Relaxed structures: C2/m In2Ge2O7(010) on I-42d CuGaS2(101)

2 cells of In2Ge2O7(010) on 2 of CuGaS2(101), with [100] along [11-1]; the film is strained by +0.2% and −3.8% in the plane and +2.7% along its normal. The learned potential PET-MAD placed the film on the substrate, for up to three pairs of terminations. DFT then relaxed up to 6 Å on each side of the interface, with the rest of the substrate held and the rest of the film rigid, and the same atoms of each slab alone.

The interface (20 Cu, 20 Ga, 20 Ge, 20 In, 70 O and 40 S atoms), relaxed in r2SCAN+rVV10:
190
Lattice="-2.6528 5.8653 0 -7.9583 -5.8653 0 0 0 60.48" pbc="T T F"
S -9.284 -0.834 7.35
S -3.979 -0.834 7.35
S -6.692 -3.13 8.337
S -4.04 2.735 8.337
Ga -8.339 0.771 8.476
Ga -3.034 0.771 8.476
Ga -5.313 -1.472 9.03
Ga -2.661 4.394 9.03
S -6.557 0.371 9.758
S -1.252 0.371 9.758
Cu -7.859 -3.69 10.219
Cu -5.207 2.175 10.219
S -9.297 -1.992 10.86
S -3.992 -1.992 10.86
Cu -7.992 -0.219 11.441
Cu -2.686 -0.22 11.441
S -6.631 -4.296 12.053
S -3.979 1.569 12.053
Ga -5.306 -2.533 12.642
Ga -2.653 3.332 12.642
S -6.634 -0.767 13.234
S -1.329 -0.767 13.234
Ga -7.958 -4.866 13.825
Ga -5.306 0.999 13.825
S -6.632 2.767 14.419
S -1.326 2.767 14.419
Cu -7.958 -1.333 15.008
Cu -2.653 -1.333 15.008
S -9.282 0.433 15.6
S -3.977 0.433 15.6
Cu -5.306 -3.666 16.191
Cu -2.653 2.199 16.191
S -6.632 -1.901 16.78
S -3.979 3.964 16.78
Ga -5.306 -0.134 17.374
Ga -2.653 5.732 17.374
S -6.634 1.633 17.965
S -1.329 1.633 17.965
Ga -7.958 -2.466 18.557
Ga -5.306 3.399 18.557
S -9.285 -0.699 19.151
S -3.979 -0.699 19.151
Cu -7.958 1.066 19.74
Cu -2.653 1.066 19.74
S -6.629 -3.033 20.331
S -3.977 2.832 20.331
Cu -5.306 -1.267 20.923
Cu -2.653 4.599 20.923
S -6.632 0.499 21.512
S -1.326 0.499 21.512
Ga -7.958 -3.599 22.106
Ga -5.306 2.266 22.106
S -9.287 -1.833 22.697
S -3.982 -1.833 22.697
Ga -7.958 -0.067 23.289
Ga -2.653 -0.067 23.289
S -6.632 -4.165 23.883
S -3.979 1.701 23.883
Cu -5.306 -2.4 24.472
Cu -2.653 3.466 24.472
S -6.614 -0.617 25.047
S -1.33 -0.661 25.081
Cu -7.964 -4.755 25.665
Cu -5.302 1.147 25.654
S -6.61 2.917 26.223
S -1.346 2.903 26.247
Ga -7.987 -1.196 26.779
Ga -2.649 -1.174 26.902
S -3.801 0.737 27.327
S -9.385 0.439 27.47
Ga -5.366 -3.705 27.864
Ga -2.635 2.575 28.122
S -6.528 -1.845 28.454
Cu -5.419 0.017 28.517
S -4.116 4.271 28.858
S -6.606 1.538 29.555
S -1.375 2.066 29.901
Cu -7.717 -2.403 30.202
Cu -5.461 3.406 30.396
Cu -1.639 -0.119 30.722
O -7.044 -1.47 31.777
In -6.893 0.68 31.846
In -2.64 3.076 31.818
O -2.593 5.219 31.776
O -6.433 2.875 32.033
O -2.873 0.92 32.097
O -7.428 -3.992 32.654
Ge -7.562 -2.342 33.224
Ge -9.942 0.205 33.193
O -5.438 0.569 33.398
O -9.306 -2.309 33.48
O -8.183 0.272 33.462
O -4.028 3.095 33.45
Ge -3.686 0.57 33.595
Ge -5.768 3.241 33.602
O -3.357 -1.027 34.204
O -6.757 -1.875 34.71
O -2.737 5.637 34.723
O -6.516 2.433 34.968
In -6.775 0.308 35.123
O -3.041 1.326 35.054
In -2.699 3.446 35.15
In -5.371 -2.566 36.187
In -1.487 0.439 36.18
O -8.232 1.152 36.408
O -1.222 2.585 36.389
O -5.353 -0.423 36.474
O -4.141 4.159 36.483
O -8.067 -5.131 37.91
Ge -8.487 -2.776 37.911
O -6.727 -2.84 37.913
O -4.088 -2.198 37.91
O -8.75 -1.073 37.907
O -2.748 0.093 37.913
Ge -4.508 0.156 37.911
Ge -8.961 0.634 37.911
O -4.771 1.859 37.907
Ge -4.982 3.566 37.911
O -5.258 -0.377 39.412
O -8.214 1.177 39.408
O -1.278 2.556 39.412
O -4.235 4.11 39.408
In -5.407 -2.532 39.635
In -1.428 0.401 39.635
In -6.735 0.4 40.711
In -2.756 3.333 40.711
O -6.885 -1.756 40.938
O -2.906 1.177 40.938
O -6.584 2.553 40.934
O -2.604 5.486 40.934
O -7.424 -4.006 42.43
Ge -7.635 -2.299 42.434
O -9.393 -2.198 42.434
O -3.445 -1.074 42.43
O -8.054 0.093 42.436
Ge -9.813 0.156 42.434
Ge -3.656 0.633 42.434
O -5.414 0.734 42.434
O -4.074 3.025 42.436
Ge -5.834 3.089 42.434
O -6.888 -1.756 43.931
O -2.909 1.177 43.931
O -6.584 2.556 43.935
O -2.605 5.489 43.935
In -6.734 0.401 44.158
In -2.755 3.334 44.158
In -5.409 -2.532 45.235
In -1.43 0.4 45.235
O -5.257 -0.379 45.457
O -8.212 1.177 45.461
O -1.278 2.553 45.457
O -4.232 4.11 45.461
O -8.067 -5.131 46.957
Ge -8.487 -2.776 46.957
O -6.727 -2.84 46.959
O -4.088 -2.198 46.957
O -8.75 -1.073 46.953
O -2.748 0.093 46.959
Ge -4.508 0.156 46.957
Ge -8.961 0.634 46.957
O -4.771 1.859 46.953
Ge -4.982 3.566 46.957
O -5.29 -0.393 48.432
O -8.18 1.191 48.422
O -1.311 2.539 48.432
O -4.201 4.123 48.422
In -5.397 -2.534 48.693
In -1.418 0.399 48.693
In -6.735 0.407 49.718
In -2.756 3.339 49.718
O -6.776 -1.814 50.123
O -2.797 1.118 50.123
O -6.635 2.605 50.069
O -2.656 5.538 50.069
O -9.295 -2.194 51.319
O -8.121 0.319 51.347
O -5.316 0.739 51.319
O -4.142 3.251 51.347
Ge -7.554 -2.389 51.595
Ge -9.858 0.13 51.604
Ge -3.574 0.544 51.595
Ge -5.879 3.063 51.604
O -7.606 -4.072 51.983
O -3.627 -1.139 51.983
In -6.692 0.363 52.905
In -2.713 3.296 52.905
O -6.998 -1.608 53.074
O -3.019 1.325 53.074
O -6.414 2.335 53.132
O -2.435 5.268 53.132

The strained slab of C2/m In2Ge2O7(010) alone (20 Ge, 20 In and 70 O atoms), relaxed in r2SCAN+rVV10:
110
Lattice="-2.6528 5.8653 0 -7.9583 -5.8653 0 0 0 34.56" pbc="T T F"
O -7.005 -1.594 6.634
O -3.026 1.338 6.634
O -6.406 2.348 6.59
O -2.427 5.28 6.59
In -6.692 0.375 6.806
In -2.713 3.308 6.806
O -7.549 -4.045 7.696
O -3.57 -1.113 7.696
Ge -7.557 -2.369 8.116
Ge -9.858 0.161 8.106
Ge -3.577 0.563 8.116
Ge -5.879 3.094 8.106
O -9.302 -2.239 8.401
O -8.115 0.293 8.369
O -5.323 0.694 8.401
O -4.136 3.226 8.369
O -6.788 -1.817 9.602
O -2.809 1.115 9.602
O -6.632 2.626 9.636
O -2.653 5.559 9.636
In -6.73 0.412 9.994
In -2.751 3.345 9.994
In -5.395 -2.526 11.018
In -1.416 0.407 11.018
O -5.29 -0.386 11.287
O -8.167 1.2 11.296
O -1.311 2.546 11.287
O -4.188 4.132 11.296
O -8.061 -5.124 12.756
Ge -8.481 -2.77 12.756
O -6.722 -2.833 12.758
O -4.082 -2.192 12.756
O -8.745 -1.067 12.752
O -2.743 0.1 12.758
Ge -4.502 0.163 12.756
Ge -8.956 0.64 12.756
O -4.766 1.866 12.752
Ge -4.977 3.573 12.756
O -5.252 -0.37 14.258
O -8.209 1.184 14.254
O -1.273 2.563 14.258
O -4.229 4.117 14.254
In -5.402 -2.525 14.48
In -1.423 0.408 14.48
In -6.73 0.407 15.557
In -2.751 3.34 15.557
O -6.88 -1.749 15.783
O -2.901 1.184 15.783
O -6.578 2.56 15.779
O -2.599 5.493 15.779
O -7.418 -3.999 17.275
Ge -7.63 -2.292 17.279
O -9.388 -2.192 17.279
O -3.439 -1.067 17.275
O -8.048 0.1 17.281
Ge -9.808 0.163 17.279
Ge -3.651 0.64 17.279
O -5.409 0.741 17.279
O -4.069 3.032 17.281
Ge -5.829 3.096 17.279
O -6.882 -1.749 18.777
O -2.903 1.184 18.777
O -6.579 2.563 18.781
O -2.599 5.495 18.781
In -6.728 0.408 19.003
In -2.749 3.34 19.003
In -5.404 -2.526 20.08
In -1.424 0.407 20.08
O -5.252 -0.373 20.302
O -8.206 1.184 20.306
O -1.273 2.56 20.302
O -4.227 4.117 20.306
O -8.061 -5.124 21.802
Ge -8.481 -2.77 21.803
O -6.722 -2.833 21.804
O -4.082 -2.192 21.802
O -8.745 -1.067 21.798
O -2.743 0.1 21.804
Ge -4.502 0.163 21.803
Ge -8.956 0.64 21.802
O -4.766 1.866 21.798
Ge -4.977 3.573 21.802
O -5.285 -0.386 23.277
O -8.175 1.198 23.267
O -1.306 2.546 23.277
O -4.196 4.13 23.267
In -5.391 -2.527 23.538
In -1.412 0.406 23.538
In -6.729 0.414 24.564
In -2.75 3.346 24.564
O -6.63 2.612 24.915
O -2.651 5.544 24.915
O -6.771 -1.808 24.968
O -2.792 1.125 24.968
O -9.29 -2.187 26.165
O -8.116 0.325 26.192
O -5.311 0.746 26.165
O -4.136 3.258 26.192
Ge -7.548 -2.382 26.44
Ge -9.853 0.137 26.45
Ge -3.569 0.55 26.44
Ge -5.874 3.07 26.45
O -7.601 -4.065 26.829
O -3.622 -1.132 26.829
In -6.687 0.37 27.751
In -2.708 3.302 27.751
O -6.993 -1.601 27.919
O -3.014 1.331 27.919
O -6.409 2.342 27.978
O -2.43 5.275 27.978

The interface (20 Cu, 20 Ga, 20 Ge, 20 In, 70 O and 40 S atoms), relaxed in r2SCAN+rVV10:
190
Lattice="-2.6528 5.8653 0 -7.9583 -5.8653 0 0 0 60.48" pbc="T T F"
S -6.952 1.563 7.38
S -1.647 1.563 7.38
Cu -8.031 -5.598 7.934
Cu -5.378 0.267 7.934
Cu -8.263 -3.011 8.586
Cu -5.611 2.854 8.586
S -9.19 -0.915 8.886
S -3.884 -0.915 8.886
Ga -7.873 0.956 9.337
Ga -2.568 0.956 9.337
S -6.598 -3.18 10.043
S -3.945 2.685 10.043
Ga -5.313 -1.379 10.632
Ga -2.66 4.486 10.632
S -6.64 0.38 11.217
S -1.335 0.38 11.217
Cu -7.958 -3.727 11.794
Cu -5.305 2.138 11.794
S -9.282 -1.967 12.393
S -3.977 -1.967 12.393
Cu -7.958 -0.2 12.985
Cu -2.653 -0.2 12.985
S -6.632 -4.301 13.574
S -3.979 1.565 13.574
Ga -5.306 -2.533 14.168
Ga -2.653 3.332 14.168
S -6.634 -0.767 14.759
S -1.329 -0.767 14.759
Ga -7.958 -4.866 15.351
Ga -5.306 0.999 15.351
S -6.632 2.767 15.944
S -1.326 2.767 15.944
Cu -7.958 -1.333 16.534
Cu -2.653 -1.333 16.534
S -9.282 0.433 17.125
S -3.977 0.433 17.125
Cu -5.306 -3.666 17.717
Cu -2.653 2.199 17.717
S -6.632 -1.901 18.306
S -3.979 3.964 18.306
Ga -5.306 -0.134 18.9
Ga -2.653 5.732 18.9
S -6.634 1.633 19.491
S -1.329 1.633 19.491
Ga -7.958 -2.466 20.083
Ga -5.306 3.399 20.083
S -9.285 -0.699 20.676
S -3.979 -0.699 20.676
Cu -7.958 1.066 21.266
Cu -2.653 1.066 21.266
S -6.629 -3.033 21.857
S -3.977 2.832 21.857
Cu -5.306 -1.267 22.448
Cu -2.653 4.599 22.448
S -6.632 0.499 23.038
S -1.326 0.499 23.038
Ga -7.958 -3.599 23.632
Ga -5.306 2.266 23.632
S -9.287 -1.833 24.223
S -3.982 -1.833 24.223
Ga -7.949 -0.066 24.794
Ga -2.658 -0.064 24.804
S -6.593 -4.168 25.403
S -4.002 1.691 25.432
Cu -2.628 3.425 26.008
Cu -5.238 -2.421 26.103
S -6.597 -0.594 26.532
S -1.334 -0.673 26.555
Cu -7.858 -4.874 27.171
Cu -5.31 1.161 27.289
S -9.026 -2.94 27.599
S -6.751 2.821 28.022
Ga -2.714 -1.257 28.306
Ga -7.963 -0.988 28.307
Ga -2.833 2.338 28.76
S -3.937 0.487 29.014
S -9.392 0.599 29.15
S -3.695 4.079 29.785
Ga -5.665 -3.344 29.877
S -6.538 -1.252 29.994
O -7.989 1.877 31.59
In -8.306 -0.402 31.797
O -4.867 1.088 31.753
O -8.707 -2.438 31.943
In -4.632 3.131 31.931
O -2 -0.65 32.217
O -5.293 -1.502 32.638
Ge -5.013 -3.138 33.186
Ge -5.32 0.185 33.163
O -9.83 -0.192 33.273
O -7.098 0.249 33.424
O -3.192 3.128 33.447
Ge -0.98 -0.212 33.537
Ge -1.44 3.02 33.485
O -5.967 2.814 33.556
O -1.192 1.424 34.093
O -5.936 -3.627 34.579
O -4.546 0.617 34.684
O -8.713 -2.041 34.898
O -1.51 -0.914 35.081
In -8.505 0.066 35.062
In -4.529 2.831 35.15
In -7.227 -2.904 36.142
In -3.136 -0.065 36.138
O -3.393 -2.204 36.363
O -7.015 -0.762 36.365
O -3.11 2.074 36.441
O -7.214 -5.046 36.453
O -8.492 -3.257 37.876
Ge -4.094 -2.716 37.874
O -5.852 -2.615 37.873
Ge -6.272 -0.261 37.874
O -4.513 -0.324 37.876
Ge -0.115 0.217 37.874
O -1.873 0.318 37.873
O -6.535 1.442 37.87
Ge -2.293 2.672 37.874
O -2.556 4.375 37.87
O -7.326 -5.105 39.371
O -3.347 -2.172 39.371
O -7.022 -0.794 39.375
O -3.043 2.139 39.375
In -7.172 -2.949 39.598
In -3.193 -0.016 39.598
In -8.5 -0.016 40.674
In -4.521 2.916 40.674
O -5.695 -3.729 40.897
O -8.65 -2.172 40.901
O -1.716 -0.796 40.897
O -4.671 0.76 40.901
Ge -4.946 -3.193 42.397
O -5.209 -1.49 42.393
O -9.818 -0.324 42.399
Ge -0.967 -0.261 42.397
Ge -5.421 0.217 42.397
O -7.179 0.317 42.397
O -1.23 1.442 42.393
O -5.839 2.609 42.399
Ge -1.441 3.149 42.397
O -3.199 3.25 42.397
O -5.696 -3.726 43.898
O -8.652 -2.172 43.894
O -1.717 -0.794 43.898
O -4.673 0.76 43.894
In -8.498 -0.016 44.121
In -4.519 2.917 44.121
In -7.174 -2.949 45.198
In -3.194 -0.016 45.198
O -7.323 -5.105 45.424
O -3.344 -2.172 45.424
O -7.022 -0.796 45.42
O -3.043 2.136 45.42
O -8.492 -3.257 46.922
Ge -4.094 -2.716 46.92
O -5.852 -2.615 46.92
Ge -6.272 -0.261 46.92
O -4.513 -0.324 46.922
Ge -0.115 0.217 46.92
O -1.873 0.318 46.92
O -6.535 1.442 46.916
Ge -2.293 2.672 46.92
O -2.556 4.375 46.916
O -7.292 -5.091 48.385
O -3.313 -2.159 48.385
O -7.055 -0.81 48.395
O -3.075 2.123 48.395
In -7.161 -2.951 48.656
In -3.182 -0.018 48.656
In -8.499 -0.01 49.681
In -4.52 2.923 49.681
O -5.747 -3.677 50.032
O -1.768 -0.745 50.032
O -8.541 -2.231 50.086
O -4.562 0.702 50.086
O -9.885 -0.098 51.31
O -7.081 0.322 51.282
O -5.906 2.834 51.31
O -3.101 3.255 51.282
Ge -4.991 -3.219 51.567
Ge -9.318 -2.806 51.558
Ge -1.012 -0.286 51.567
Ge -5.339 0.127 51.558
O -5.392 -1.556 51.946
O -1.413 1.377 51.946
In -8.457 -0.054 52.868
In -4.478 2.879 52.868
O -8.763 -2.025 53.037
O -4.784 0.908 53.037
O -5.526 -3.947 53.095
O -1.547 -1.014 53.095
